Relaxed structures: Pnnm Pd2B(101) on R-3c InF3(01-12)

1 cell of Pd2B(101) on 1 of InF3(01-12), with [010] along [2-1-10]; the film is strained by +1.7% and −1.0% in the plane and −0.2% along its normal. The learned potential PET-MAD placed the film on the substrate, for up to three pairs of terminations. DFT then relaxed up to 6 Å on each side of the interface, with the rest of the substrate held and the rest of the film rigid, and the same atoms of each slab alone.

The interface (10 B, 30 F, 10 In and 20 Pd atoms), relaxed in r2SCAN+rVV10:
70
Lattice="5.0827 0 0 0 5.7461 0 0 0 44.8" pbc="T T F"
F 1.65 5.462 6.839
F 3.549 3.515 8.01
F 4.266 0.676 8.1
In 2.543 5.303 8.563
In 5.052 2.406 8.811
F 1.706 1.412 9.218
F 0.923 4.131 9.289
F 3.249 5.039 10.53
F 4.193 2.148 10.654
F 0.872 0.093 11.889
F 1.653 2.967 11.893
In 0 1.875 12.494
In 2.541 4.748 12.494
F 3.409 0.795 13.093
F 4.215 3.668 13.093
F 0.805 1.563 14.386
F 1.736 4.436 14.386
F 3.409 2.33 15.678
F 4.215 5.204 15.678
In 0 1.25 16.278
In 2.541 4.123 16.278
F 1.673 0.17 16.878
F 0.868 3.043 16.878
F 4.277 0.938 18.17
F 3.347 3.811 18.17
F 1.673 1.705 19.463
F 0.868 4.579 19.463
In 2.546 3.503 19.995
In 0.029 0.618 20.144
F 3.42 5.268 20.64
F 4.135 2.37 20.731
F 1.644 3.155 21.804
F 0.801 0.343 22.065
F 4.459 3.982 23.152
F 3.655 1.045 23.329
In 2.761 2.866 23.47
In 0.204 5.692 24.15
F 2.049 4.636 24.242
F 1.207 1.873 24.427
F 3.775 2.741 25.418
B 4.195 3.119 26.688
Pd 0.033 5.123 26.802
Pd 1.061 2.264 26.95
B 1.809 0.345 27.225
Pd 3.591 1.395 27.89
Pd 2.696 4.32 27.861
Pd 1.105 0.524 29.235
Pd 0.068 3.428 29.204
B 4.407 1.576 29.819
B 1.849 4.391 29.822
Pd 2.631 2.576 30.482
Pd 3.619 5.457 30.471
Pd 0.093 1.685 31.773
Pd 1.065 4.558 31.772
B 1.851 2.7 32.424
B 4.391 5.57 32.425
Pd 2.635 0.841 33.076
Pd 3.607 3.714 33.078
Pd 1.076 2.794 34.37
Pd 0.09 5.664 34.37
B 1.859 0.955 35.032
B 4.384 3.825 35.032
Pd 3.664 1.943 35.622
Pd 2.584 4.819 35.622
Pd 1.052 1.031 36.988
Pd 0.108 3.905 36.99
B 4.403 2.093 37.657
B 1.84 4.966 37.655
Pd 3.648 0.204 38.008
Pd 2.592 3.074 38.006

The strained slab of Pnnm Pd2B(101) alone (10 B and 20 Pd atoms), relaxed in r2SCAN+rVV10:
30
Lattice="5.0827 0 0 0 5.7461 0 0 0 25.6" pbc="T T F"
Pd 1.109 2.33 7.209
Pd 0.061 5.2 7.206
B 1.855 0.422 7.556
B 4.394 3.293 7.554
Pd 3.594 1.48 8.231
Pd 2.658 4.357 8.232
Pd 1.115 0.573 9.585
Pd 0.049 3.447 9.585
B 4.391 1.567 10.196
B 1.855 4.439 10.194
Pd 2.635 2.611 10.859
Pd 3.61 5.484 10.86
Pd 0.096 1.699 12.151
Pd 1.067 4.572 12.15
B 1.853 2.714 12.802
B 4.394 5.585 12.804
Pd 2.637 0.855 13.454
Pd 3.609 3.728 13.457
Pd 1.078 2.808 14.748
Pd 0.092 5.678 14.748
B 1.861 0.97 15.411
B 4.386 3.839 15.411
Pd 3.666 1.958 16.001
Pd 2.587 4.833 16
Pd 1.054 1.046 17.366
Pd 0.11 3.92 17.369
B 4.405 2.107 18.036
B 1.842 4.981 18.033
Pd 3.651 0.218 18.386
Pd 2.594 3.088 18.384
